Relaxed structures from a DFT study of the aqueous cleavage of the In-O bond of InF2(H2O)-OIn(OH)2(H2O) (a cluster model of In2O3) by F⁻; 3 further explicit waters

They can include metastable forms and fragments. Learned potentials proposed many of the starting structures.

The reactants' complex (3 F, 12 H, 2 In and 8 O atoms, charge -1, singlet), relaxed in B3LYP-D4 in a continuum of water:
25
pbc="F F F"
O 0.13 -0.361 2.128
In -1.208 -1.538 1.062
O -1.436 -3.533 1.429
O -2.965 -0.428 0.96
O -0.305 -1.096 -0.813
In -0.251 0.93 -1.597
O 0.509 1.609 0.4
F -0.167 2.902 -2.215
F -0.853 0.232 -3.452
F 3.045 1.427 -0.047
O 1.926 0.688 -2.15
O 2.811 -0.75 1.518
O -2.353 1.265 -0.886
H -0.166 -0.177 3.033
H -0.563 -3.923 1.594
H 0.331 0.931 1.12
H -3.727 -0.982 0.732
H -0.58 -1.717 -1.506
H 1.508 1.646 0.33
H 2.149 -0.238 -2.34
H 2.487 0.958 -1.338
H 2.96 0.036 0.941
H 1.87 -0.663 1.794
H -2.498 2.162 -0.545
H -2.655 0.62 -0.15

The products' complex (3 F, 12 H, 2 In and 8 O atoms, charge -1, singlet), relaxed in B3LYP-D4 in a continuum of water:
25
pbc="F F F"
O -1.872 -0.469 -0.678
In -1.039 -0.755 1.223
O 0.125 -2.498 0.338
O -2.194 -1.805 2.568
O 0.764 0.072 1.858
In 1.745 0.533 -1.72
O -0.132 -0.39 -2.514
F 3.38 1.42 -0.797
F 2.433 0.758 -3.64
F 0.587 2.206 -1.312
O 0.205 2.634 1.303
O -1.993 1.241 1.915
O 2.068 -1.332 -0.847
H -2.398 0.345 -0.693
H 0.922 -2.082 -0.162
H -1.957 -2.744 2.526
H -0.868 -0.41 -1.78
H 1.476 -0.287 1.305
H -0.5 0.123 -3.251
H 0.578 1.748 1.567
H 0.304 2.612 0.322
H -2.808 1.463 1.437
H -1.32 1.937 1.664
H 2.875 -1.325 -0.31
H -0.384 -2.995 -0.322

An intermediate (3 F, 12 H, 2 In and 8 O atoms, charge -1, singlet), relaxed in B3LYP-D4 in a continuum of water:
25
pbc="F F F"
O 0.756 -2.823 2.328
In 0.406 -1.032 1.362
O -1.263 -0.24 2.441
O 1.438 0.787 1.537
O -0.709 -0.923 -0.465
In -1.476 0.959 -1.227
O 0.176 2.148 -0.228
F -2.211 2.823 -1.774
F -0.158 0.783 -2.87
F -3.037 -0.024 -2.194
O 2.197 -0.134 -2.168
O 2.17 -1.705 -0.013
O -2.6 1.038 0.712
H 0.1 -2.93 3.033
H -1.803 -0.954 2.811
H -0.169 2.946 0.203
H 2.363 0.685 1.267
H -0.239 -1.386 -1.174
H 0.713 1.642 0.489
H 2.585 -0.55 -2.952
H 1.305 0.198 -2.458
H 2.18 -1.155 -0.851
H 2.08 -2.627 -0.301
H -2.723 1.945 1.032
H -2.081 0.526 1.461

A reactant or product on its own (2 F, 6 H, 2 In and 5 O atoms, singlet), relaxed in B3LYP-D4 in a continuum of water:
15
pbc="F F F"
O 1.455 0.121 -2.54
In 1.327 -0.448 -0.591
O -0.457 -1.695 -0.46
O 2.696 -1.339 0.618
O 0.525 1.261 0.388
In -1.472 1.503 1.004
O -2.34 -0.294 0.511
F -2.217 3.145 0.092
F -1.458 1.892 2.985
H 1.943 -0.552 -3.041
H -0.334 -2.479 0.102
H 1.163 1.693 0.98
H 3.524 -1.465 0.128
H -1.268 -1.174 -0.079
H -3.086 -0.17 -0.097

A reactant or product on its own (3 F, 2 H, 1 In and 1 O atoms, singlet), relaxed in B3LYP-D4 in a continuum of water:
7
pbc="F F F"
O 0.246 -0.142 -1.312
In 0.026 0.065 0.845
F 0.145 2.043 1.12
F 1.587 -0.97 1.549
F -1.745 -0.738 1.321
H -0.23 -0.9 -1.7
H -0.028 0.642 -1.823
